Relaxed structures from a DFT study of F on C's site in C (Fd-3m)

They can include metastable forms and reference structures, such as a clean host or a free molecule. Learned potentials proposed many of the starting structures, and made any amorphous part.

A periodic cell (C255F, charge +1), relaxed in r2SCAN:
256
Lattice="-7.1195 7.1195 7.1195 7.1195 -7.1195 7.1195 7.1195 7.1195 -7.1195" pbc="T T T"
C 6.225 6.229 -6.226
C 7.115 5.342 -5.339
C 5.337 7.119 -5.336
C 6.227 4.45 -4.448
C 4.448 6.229 -4.446
C 3.56 3.56 -3.558
C 7.117 3.56 -3.56
C 5.339 5.34 -3.558
C 3.56 7.121 -3.558
C 2.673 2.672 -2.667
C 6.228 2.669 -2.67
C 8.008 4.449 -2.672
C 4.45 4.45 -2.668
C 2.674 6.235 -2.667
C 6.229 6.229 -2.67
C 4.449 8.011 -2.669
C 3.56 1.781 -1.779
C 7.117 1.779 -1.779
C 10.651 1.765 -1.751
C 1.79 3.566 -1.773
C 5.339 3.558 -1.781
C 8.901 3.558 -1.782
C 3.562 5.343 -1.778
C 7.119 5.337 -1.782
C 1.781 7.123 -1.778
C 5.339 7.12 -1.78
C 3.558 8.901 -1.781
C 2.669 0.893 -0.89
C 6.227 0.89 -0.889
C 9.766 0.881 -0.866
C 13.338 0.893 -0.884
C 0.913 2.68 -0.866
C 4.45 2.671 -0.889
C 8.008 2.667 -0.89
C 11.573 2.661 -0.886
C 6.23 4.445 -0.894
C 2.676 4.455 -0.884
C 0.894 6.238 -0.884
C 4.451 6.231 -0.89
C 2.669 8.013 -0.89
C 3.557 0.004 -0.002
C 7.115 0 0.004
C 10.671 -0.009 0.016
C 1.787 1.781 0.009
C 5.338 1.78 0.001
C 8.889 1.777 0.011
C 12.457 1.779 0.007
C 0.004 3.566 0.012
C 3.562 3.561 0.004
C 7.119 3.557 -0.002
C 1.782 5.344 0.004
C 5.339 5.332 -0.008
C 0 7.123 0.004
C 3.561 7.123 0.002
C 1.77 8.902 -0.009
C 2.665 -0.883 0.887
C 6.225 -0.887 0.89
C 9.783 -0.895 0.899
C 0.888 0.893 0.892
C 4.448 0.892 0.89
C 8.002 0.889 0.897
C 11.565 0.887 0.897
C -0.89 2.671 0.896
C 2.674 2.672 0.896
C 6.229 2.669 0.89
C 9.789 2.667 0.892
C 4.451 4.449 0.892
C 8.013 4.442 0.886
C 0.894 4.455 0.898
C -0.889 6.235 0.896
C 2.672 6.234 0.894
C 6.238 6.207 0.867
C 0.889 8.013 0.892
C 4.453 8.017 0.888
C -0.892 9.789 0.891
C 2.647 9.794 0.868
C 0.883 11.573 0.887
C 3.554 -1.768 1.774
C 7.116 -1.78 1.782
C 10.677 -1.783 1.785
C 1.776 0.003 1.78
C 5.337 0.002 1.78
C 8.895 -0.001 1.785
C -0.001 1.781 1.783
C 3.56 1.781 1.783
C 7.116 1.779 1.783
C 10.678 1.779 1.783
C -1.78 3.56 1.783
C 1.781 3.561 1.784
C 5.339 3.558 1.781
C 8.901 3.557 1.78
C 0 5.343 1.784
C 3.561 5.342 1.783
C 7.124 5.329 1.775
C -1.78 7.122 1.783
C 1.782 7.123 1.783
C 5.346 7.113 1.77
C -0.002 8.9 1.781
C 3.551 8.913 1.768
C -1.782 10.676 1.784
C 1.77 10.685 1.776
C 6.222 -2.664 2.671
C 9.789 -2.671 2.674
C 2.647 -2.647 2.666
C 0.883 -0.884 2.67
C 4.447 -0.885 2.668
C 8.007 -0.888 2.673
C -0.892 0.891 2.672
C 2.668 0.892 2.67
C 6.227 0.891 2.671
C 9.787 0.89 2.673
C -2.67 2.669 2.672
C 0.889 2.67 2.672
C 4.449 2.669 2.672
C 8.009 2.669 2.671
C 2.669 4.449 2.674
C 6.23 4.445 2.669
C -0.891 4.451 2.672
C -2.67 6.23 2.67
C 0.888 6.231 2.674
C 4.453 6.227 2.679
C -0.891 8.011 2.672
C 2.669 8.016 2.678
C -2.67 9.788 2.672
C 0.886 9.791 2.669
C 3.551 -3.547 3.547
C 7.122 -3.552 3.562
C 1.77 -1.77 3.559
C 5.339 -1.775 3.559
C 8.906 -1.772 3.561
C -0.004 0.002 3.56
C 3.558 0.002 3.56
C 7.118 0.002 3.562
C -1.781 1.78 3.561
C 1.779 1.78 3.561
C 5.338 1.78 3.561
C 8.898 1.78 3.561
C -3.559 3.558 3.56
C -0.003 3.558 3.561
C 3.558 3.558 3.562
C 7.118 3.558 3.56
C -1.781 5.34 3.56
C 1.769 5.33 3.564
C 5.337 5.334 3.562
C -3.56 7.12 3.56
C -0.003 7.12 3.562
C 3.532 7.092 3.576
C -1.781 8.9 3.561
C 1.776 8.899 3.561
F 5.192 8.673 3.787
C 4.453 -2.667 4.443
C 2.669 -0.888 4.447
C 0.889 0.89 4.449
C 4.449 0.891 4.45
C -0.892 2.669 4.45
C 6.227 2.669 4.45
C 9.788 2.671 4.449
C 8.007 4.449 4.448
C -2.672 4.451 4.449
C 6.219 6.225 4.448
C -2.67 8.011 4.449
C 2.669 9.782 4.444
C 8.031 -2.646 4.462
C 6.23 -0.885 4.451
C 8.008 0.892 4.451
C 2.668 2.668 4.451
C 0.883 4.444 4.452
C 4.446 4.444 4.454
C -0.893 6.23 4.45
C 2.646 6.207 4.459
C 0.885 8.008 4.452
C 6.395 -4.278 4.609
C 4.33 7.88 4.581
C 7.128 -5.329 5.349
C 5.346 -3.548 5.347
C 3.561 -1.781 5.338
C 7.124 -1.768 5.346
C 1.781 0 5.337
C 5.339 0.002 5.341
C -0.001 1.779 5.339
C 3.56 1.779 5.339
C 7.116 1.781 5.338
C -1.782 3.561 5.338
C 1.776 3.556 5.341
C 5.337 3.557 5.341
C 8.895 3.561 5.337
C -3.562 5.343 5.337
C -0.005 5.337 5.341
C 3.551 5.325 5.349
C 7.116 5.34 5.339
C -1.782 7.123 5.337
C 1.766 7.112 5.348
C 5.32 7.081 5.379
C 2.672 -2.673 6.226
C 0.894 -0.894 6.223
C 4.451 -0.889 6.229
C -0.89 0.889 6.226
C 2.674 0.888 6.225
C 6.229 0.892 6.231
C -2.673 2.673 6.226
C 0.888 2.668 6.229
C 4.448 2.668 6.232
C 8.002 2.671 6.225
C 2.663 4.441 6.236
C 6.225 4.447 6.231
C -4.455 4.454 6.224
C -0.894 4.451 6.228
C -2.672 6.237 6.223
C 0.881 6.225 6.235
C 6.238 -2.646 6.253
C 4.44 6.201 6.259
C 7.116 -7.118 7.12
C 3.561 -3.561 7.119
C 1.782 -1.783 7.117
C 5.339 -1.771 7.129
C 0.004 -0.006 7.109
C 3.562 -0.001 7.118
C -1.781 1.782 7.116
C 1.786 1.78 7.112
C 5.339 1.78 7.121
C -3.566 3.566 7.109
C -0.003 3.559 7.12
C 3.557 3.555 7.124
C 7.115 3.56 7.118
C -5.344 5.343 7.117
C 1.775 5.336 7.124
C 5.335 5.327 7.134
C -1.783 5.352 7.108
C 4.451 -2.67 8.011
C 2.676 -0.894 8.005
C 0.912 0.879 7.987
C 4.45 0.89 8.01
C -0.897 2.669 8.005
C 2.669 2.667 8.012
C 0.885 4.447 8.013
C 4.447 4.442 8.018
C -2.675 4.476 7.984
C 3.562 -1.782 8.899
C 1.79 -0.006 8.894
C 0.003 1.779 8.893
C 3.56 1.779 8.9
C -1.789 3.577 8.883
C 1.777 3.558 8.902
C -0.724 0.732 9.619
C -2.818 2.837 9.623
C 2.674 -2.675 9.788
C 0.913 -0.913 9.781
C 2.673 0.889 9.789
C 0.892 2.666 9.795
C 1.787 -1.788 10.679
C 0.009 -0.008 10.67
C 1.782 1.781 10.68
C 2.669 -0.889 11.567
C 0.89 0.897 11.563
C 1.776 0.003 12.457
C 0.885 -0.887 13.347

A periodic cell (C255F, net moment 1 μB), relaxed in r2SCAN:
256
Lattice="-7.1195 7.1195 7.1195 7.1195 -7.1195 7.1195 7.1195 7.1195 -7.1195" pbc="T T T"
C 7.115 5.342 -5.34
C 5.337 7.119 -5.337
C 6.227 4.45 -4.449
C 4.449 6.229 -4.447
C 6.227 8.01 -4.448
C 4.45 9.788 -4.448
C 3.56 3.56 -3.558
C 7.117 3.559 -3.56
C 5.339 5.339 -3.558
C 3.562 7.123 -3.557
C 2.672 2.671 -2.669
C 4.45 4.45 -2.669
C 8.007 4.449 -2.672
C 2.676 6.237 -2.669
C 6.229 6.229 -2.67
C 4.45 8.011 -2.669
C 3.559 1.781 -1.78
C 7.116 1.779 -1.779
C 1.789 3.565 -1.776
C 5.339 3.557 -1.782
C 8.9 3.557 -1.782
C 3.562 5.343 -1.778
C 7.119 5.337 -1.782
C 1.782 7.123 -1.778
C 5.34 7.12 -1.78
C 3.559 8.901 -1.78
C 10.637 1.756 -1.739
C 2.669 0.892 -0.89
C 6.226 0.89 -0.889
C 9.758 0.881 -0.859
C 13.337 0.893 -0.89
C 0.909 2.671 -0.87
C 4.449 2.67 -0.889
C 8.006 2.667 -0.889
C 11.571 2.659 -0.89
C 6.229 4.444 -0.895
C 2.674 4.453 -0.886
C 0.892 6.235 -0.886
C 4.451 6.23 -0.89
C 2.669 8.012 -0.89
C 3.557 0.004 -0.003
C 7.113 0 0.004
C 10.668 -0.01 0.018
C 14.235 0.003 -0.002
C 1.788 1.782 0.01
C 5.338 1.78 0.001
C 8.884 1.776 0.014
C 12.456 1.778 0.004
C 0.003 3.564 0.009
C 3.561 3.561 0.003
C 7.119 3.557 -0.002
C 10.681 3.557 -0.002
C 1.782 5.343 0.003
C 5.341 5.33 -0.009
C 0 7.122 0.003
C 3.562 7.123 0.004
C 1.769 8.902 -0.009
C 2.665 -0.884 0.887
C 6.226 -0.887 0.89
C 9.782 -0.896 0.9
C 13.345 -0.89 0.892
C 0.888 0.892 0.891
C 4.448 0.891 0.89
C 8 0.89 0.899
C 11.565 0.887 0.896
C -0.89 2.67 0.893
C 2.674 2.67 0.896
C 6.228 2.669 0.891
C 9.788 2.667 0.892
C 4.451 4.449 0.891
C 8.011 4.444 0.888
C 0.892 4.453 0.895
C -0.891 6.235 0.896
C 2.672 6.233 0.894
C 6.229 6.208 0.87
C 0.888 8.012 0.891
C 4.456 8.017 0.893
C -0.892 9.789 0.891
C 2.647 9.79 0.87
C 0.883 11.572 0.888
C 3.554 -1.769 1.775
C 7.117 -1.779 1.782
C 10.678 -1.784 1.786
C 1.776 0.003 1.779
C 5.337 0.002 1.78
C 8.895 0 1.786
C -0.002 1.78 1.781
C 3.561 1.781 1.783
C 7.115 1.779 1.784
C 10.677 1.779 1.783
C -1.781 3.559 1.781
C 1.781 3.56 1.783
C 5.339 3.559 1.781
C 8.901 3.557 1.78
C -0.001 5.342 1.783
C 3.561 5.342 1.783
C 7.123 5.331 1.776
C -1.78 7.122 1.783
C 1.781 7.122 1.783
C 5.354 7.112 1.768
C -0.002 8.9 1.781
C 3.551 8.915 1.768
C -1.782 10.676 1.784
C 1.77 10.684 1.776
C 6.228 -2.665 2.671
C 9.791 -2.669 2.673
C 2.647 -2.648 2.67
C 0.882 -0.884 2.67
C 4.448 -0.886 2.669
C 8.009 -0.887 2.673
C 2.668 0.891 2.67
C 6.227 0.891 2.672
C 9.788 0.89 2.673
C 0.888 2.669 2.671
C 4.449 2.669 2.671
C 8.008 2.669 2.671
C -0.892 4.449 2.671
C 2.668 4.448 2.673
C 6.229 4.446 2.669
C -2.67 6.229 2.67
C 0.887 6.229 2.673
C 4.452 6.229 2.68
C -0.892 8.01 2.671
C 2.668 8.013 2.68
C -2.67 9.788 2.672
C 0.886 9.79 2.669
C 3.55 -3.545 3.545
C 7.137 -3.541 3.563
C 1.768 -1.769 3.558
C 5.34 -1.778 3.559
C 8.911 -1.767 3.562
C -0.004 0.003 3.559
C 3.559 0.001 3.559
C 7.118 0.002 3.561
C -1.781 1.78 3.56
C 1.778 1.779 3.56
C 5.338 1.78 3.56
C 8.898 1.78 3.561
C -3.558 3.557 3.559
C -0.005 3.556 3.561
C 3.558 3.557 3.561
C 7.118 3.559 3.56
C -1.782 5.339 3.56
C 1.765 5.326 3.564
C 5.337 5.336 3.562
C -3.56 7.12 3.559
C -0.004 7.119 3.561
C 3.518 7.079 3.583
C -1.781 8.899 3.56
C 1.775 8.898 3.562
F 5.097 8.658 3.814
C 4.454 -2.671 4.444
C 8.034 -2.644 4.449
C 2.669 -0.889 4.448
C 0.889 0.89 4.449
C 4.45 0.89 4.449
C -0.893 2.668 4.449
C 2.668 2.668 4.45
C 6.227 2.669 4.449
C 9.788 2.67 4.45
C -2.671 4.45 4.449
C 8.008 4.449 4.448
C -0.893 6.229 4.45
C 6.218 6.229 4.446
C -2.671 8.011 4.449
C -0.892 9.788 4.449
C 2.668 9.779 4.446
C 6.23 -0.887 4.451
C 8.009 0.891 4.451
C 0.881 4.442 4.451
C 4.446 4.444 4.453
C 2.639 6.2 4.459
C 0.883 8.007 4.453
C 6.397 -4.281 4.591
C 4.313 7.874 4.584
C 7.131 -5.325 5.346
C 5.353 -3.547 5.346
C 3.562 -1.782 5.336
C 7.124 -1.77 5.344
C 1.782 -0.001 5.337
C 5.34 0.001 5.34
C -0.001 1.779 5.339
C 3.562 1.778 5.337
C 7.116 1.781 5.338
C -1.782 3.56 5.339
C 1.775 3.555 5.341
C 5.337 3.557 5.341
C 8.895 3.561 5.337
C -3.562 5.343 5.337
C -0.006 5.336 5.341
C 3.549 5.322 5.35
C 7.115 5.342 5.337
C -1.783 7.123 5.337
C 1.761 7.11 5.35
C 5.315 7.078 5.38
C 2.672 -2.673 6.226
C 6.229 -2.649 6.25
C 0.892 -0.893 6.224
C 4.451 -0.889 6.229
C -0.889 0.889 6.227
C 2.676 0.889 6.223
C 6.229 0.891 6.23
C -2.672 2.672 6.227
C 0.889 2.667 6.228
C 4.449 2.668 6.23
C 8.002 2.67 6.224
C -0.894 4.45 6.228
C 2.663 4.44 6.236
C 6.226 4.448 6.231
C -4.454 4.453 6.224
C -2.672 6.237 6.223
C 0.879 6.224 6.236
C 4.439 6.199 6.26
C 1.782 -1.783 7.117
C 5.341 -1.77 7.129
C 0.005 -0.004 7.11
C 3.562 -0.001 7.117
C -1.779 1.781 7.119
C 1.792 1.777 7.107
C 5.339 1.779 7.12
C -3.565 3.566 7.11
C -0.003 3.558 7.12
C 3.558 3.555 7.124
C 7.115 3.56 7.118
C -5.344 5.343 7.117
C 1.774 5.335 7.125
C 5.335 5.326 7.134
C -1.783 5.353 7.107
C 4.451 -2.671 8.01
C 2.675 -0.893 8.006
C 0.915 0.89 7.985
C 4.45 0.889 8.01
C -0.893 2.668 8.008
C 2.671 2.667 8.009
C 0.886 4.447 8.012
C 4.448 4.442 8.018
C -2.67 4.476 7.985
C 3.562 -1.783 8.899
C 1.789 -0.004 8.894
C 0.018 1.775 8.882
C 3.56 1.779 8.9
C -1.785 3.579 8.882
C 1.78 3.558 8.901
C -0.719 0.743 9.621
C -2.818 2.842 9.621
C 2.675 -2.676 9.789
C 0.911 -0.912 9.789
C 2.672 0.889 9.788
C 0.893 2.669 9.79
C 1.789 -1.79 10.677
C 0.014 -0.009 10.664
C 1.781 1.781 10.678
C 2.67 -0.89 11.567
C 0.888 0.896 11.563
C 1.776 0.003 12.456
C 0.886 -0.886 13.346

A periodic cell (C255F, charge -1, net moment 2 μB), relaxed in r2SCAN:
256
Lattice="-7.1195 7.1195 7.1195 7.1195 -7.1195 7.1195 7.1195 7.1195 -7.1195" pbc="T T T"
C 7.116 5.342 -5.341
C 5.338 7.12 -5.339
C 6.228 4.45 -4.45
C 4.45 6.23 -4.449
C 3.561 3.561 -3.558
C 5.34 5.34 -3.56
C 8.888 5.349 -3.563
C 3.564 7.124 -3.559
C 2.674 2.673 -2.666
C 4.451 4.45 -2.67
C 8.009 4.449 -2.672
C 2.679 6.24 -2.669
C 6.229 6.229 -2.67
C 4.45 8.011 -2.67
C 3.561 1.781 -1.778
C 1.799 3.572 -1.767
C 5.341 3.555 -1.784
C 8.903 3.554 -1.785
C 3.565 5.344 -1.779
C 7.12 5.336 -1.783
C 1.783 7.126 -1.779
C 5.34 7.12 -1.78
C 3.559 8.901 -1.78
C 2.671 0.892 -0.888
C 6.228 0.889 -0.889
C 9.77 0.893 -0.872
C 0.925 2.68 -0.853
C 4.451 2.669 -0.889
C 8.009 2.667 -0.89
C 6.228 4.441 -0.898
C 9.791 4.446 -0.893
C 2.68 4.456 -0.883
C 0.895 6.241 -0.883
C 4.451 6.228 -0.892
C 8.011 6.227 -0.894
C 2.668 8.012 -0.892
C 6.229 8.008 -0.891
C 4.447 9.789 -0.891
C 2.666 11.571 -0.894
C 3.559 0.002 -0.001
C 7.116 -0.002 0.003
C 10.675 -0.003 0.006
C 1.796 1.784 0.018
C 5.34 1.779 0.001
C 8.888 1.776 0.01
C 0.011 3.572 0.021
C 3.565 3.56 0.005
C 7.12 3.556 -0.003
C 1.784 5.345 0.006
C 5.342 5.324 -0.015
C -0.001 7.126 0.005
C 3.561 7.121 0
C 7.12 7.114 -0.008
C 1.763 8.903 -0.015
C 5.336 8.897 0.002
C 3.553 10.681 -0.008
C 1.776 12.462 -0.002
C 2.667 -0.887 0.889
C 6.226 -0.89 0.891
C 9.786 -0.892 0.894
C 13.346 -0.89 0.89
C 0.89 0.892 0.893
C 4.45 0.89 0.891
C 8.003 0.89 0.896
C 11.568 0.89 0.892
C -0.888 2.673 0.896
C 2.679 2.669 0.901
C 6.229 2.669 0.89
C 9.789 2.668 0.89
C 4.451 4.447 0.889
C 8.011 4.445 0.888
C 0.895 4.456 0.902
C -0.891 6.24 0.901
C 2.671 6.232 0.893
C 6.222 6.203 0.864
C 0.886 8.012 0.889
C 4.447 8.008 0.889
C 2.642 9.783 0.864
C 0.884 11.571 0.888
C 3.556 -1.774 1.778
C 7.115 -1.784 1.785
C 10.678 -1.782 1.782
C 1.777 0.002 1.78
C 5.338 0 1.781
C 8.897 0 1.782
C 0 1.781 1.783
C 3.564 1.78 1.785
C 7.116 1.779 1.783
C 10.679 1.78 1.78
C -1.78 3.561 1.783
C 1.783 3.56 1.787
C 5.34 3.559 1.781
C 8.901 3.557 1.779
C -0.001 5.344 1.787
C 3.561 5.339 1.782
C 7.12 5.331 1.775
C -1.781 7.124 1.785
C 1.778 7.121 1.782
C 5.347 7.101 1.762
C -0.002 8.901 1.781
C 3.54 8.907 1.762
C -1.782 10.677 1.783
C 1.77 10.681 1.775
C 6.352 7.847 2.508
C 4.286 9.913 2.508
C 2.651 -2.652 2.674
C 6.226 -2.673 2.682
C 9.79 -2.669 2.672
C 0.883 -0.884 2.671
C 4.449 -0.889 2.67
C 8.01 -0.888 2.672
C -0.892 0.891 2.671
C 2.669 0.89 2.671
C 6.228 0.891 2.672
C 9.789 0.891 2.67
C -2.67 2.669 2.671
C 0.889 2.669 2.673
C 4.45 2.669 2.672
C 8.008 2.67 2.67
C -0.892 4.45 2.673
C 2.668 4.447 2.673
C 6.229 4.448 2.669
C -2.671 6.23 2.671
C 0.886 6.228 2.673
C 4.447 6.228 2.669
C -0.892 8.011 2.672
C 2.667 8.008 2.669
C -2.67 9.788 2.672
C 0.887 9.789 2.669
C 7.117 7.112 3.538
C 3.551 10.677 3.538
C 7.168 -3.51 3.591
C 5.341 -1.779 3.563
C 8.916 -1.762 3.565
C -0.004 0.003 3.559
C 3.56 0 3.56
C 7.119 0.002 3.561
C -1.781 1.78 3.561
C 1.779 1.779 3.562
C 5.339 1.78 3.56
C 8.899 1.781 3.559
C -3.558 3.557 3.559
C -0.006 3.555 3.563
C 3.559 3.559 3.562
C 7.118 3.56 3.559
C -1.782 5.34 3.562
C 1.763 5.324 3.564
C 5.336 5.341 3.558
C 8.908 5.33 3.557
C -3.561 7.12 3.56
C -0.002 7.12 3.562
C 3.54 7.101 3.568
C -1.781 8.899 3.56
C 1.78 8.897 3.558
C -0.001 10.678 3.559
C 4.461 -2.673 4.448
C 2.669 -0.89 4.448
C 4.45 0.891 4.449
C 8.009 0.892 4.449
C 6.226 2.67 4.448
C 9.788 2.67 4.449
C 8.008 4.45 4.448
C 2.642 6.203 4.444
C 6.221 6.235 4.443
C -2.67 8.011 4.449
C -0.891 9.787 4.448
C 2.675 9.782 4.443
C 8.045 -2.634 4.46
C 6.232 -0.885 4.453
C 0.889 0.889 4.45
C -0.893 2.668 4.45
C 2.669 2.669 4.451
C -2.671 4.45 4.45
C 0.88 4.441 4.45
C 4.447 4.448 4.45
C -0.892 6.229 4.451
C 0.887 8.008 4.45
C 6.383 -4.295 4.605
C 4.286 7.847 4.574
C 3.563 -1.784 5.337
C 1.782 -0.002 5.338
C 5.339 0.002 5.341
C -0.002 1.778 5.341
C 3.561 1.779 5.338
C 7.114 1.782 5.336
C -1.783 3.559 5.341
C 1.775 3.556 5.342
C 5.337 3.56 5.339
C 8.894 3.561 5.336
C -3.562 5.342 5.338
C -0.005 5.336 5.342
C 3.553 5.331 5.342
C 7.113 5.344 5.335
C -1.782 7.122 5.338
C 1.77 7.114 5.342
C 5.316 7.112 5.338
C -0.001 8.898 5.339
C 3.551 8.877 5.338
C 7.168 -5.309 5.39
C 5.369 -3.51 5.39
C 7.131 -1.759 5.352
C 6.226 -6.217 6.227
C 4.461 -4.452 6.227
C 4.451 -0.888 6.231
C 2.674 0.89 6.224
C 6.228 0.892 6.23
C 0.888 2.667 6.23
C 4.448 2.67 6.23
C 7.999 2.67 6.221
C -0.894 4.449 6.23
C 2.666 4.445 6.232
C 6.226 4.45 6.229
C -2.671 6.235 6.224
C 0.884 6.227 6.232
C 4.452 6.212 6.248
C 8.004 6.233 6.226
C 6.238 -2.634 6.266
C 7.115 -7.115 7.116
C 5.341 -5.337 7.121
C 3.563 -3.563 7.116
C 1.781 -1.783 7.117
C 5.343 -1.762 7.138
C 3.561 0 7.118
C 1.788 1.776 7.11
C 5.338 1.781 7.12
C -0.006 3.554 7.125
C 3.557 3.557 7.123
C 7.115 3.561 7.116
C -1.784 5.349 7.11
C 1.776 5.337 7.123
C 5.335 5.33 7.129
C 4.451 -2.669 8.012
C 2.672 -0.892 8.008
C 0.906 0.893 7.992
C 4.449 0.891 8.011
C -0.898 2.663 8.016
C 2.668 2.668 8.01
C 6.227 2.67 8.01
C 0.885 4.446 8.013
C 4.449 4.444 8.016
C -2.668 4.467 7.992
C 3.561 -1.782 8.9
C 1.784 -0.003 8.897
C -0.003 1.758 8.892
C 3.558 1.78 8.901
C -1.803 3.558 8.892
C 1.775 3.556 8.904
C 2.674 -2.676 9.79
C 0.906 -0.908 9.793
C 2.67 0.89 9.79
C 0.885 2.667 9.802
C 1.78 1.782 10.682
F -1.503 2.058 10.958
C 2.668 -0.89 11.568
C 0.885 0.902 11.567
C 1.775 0.004 12.456
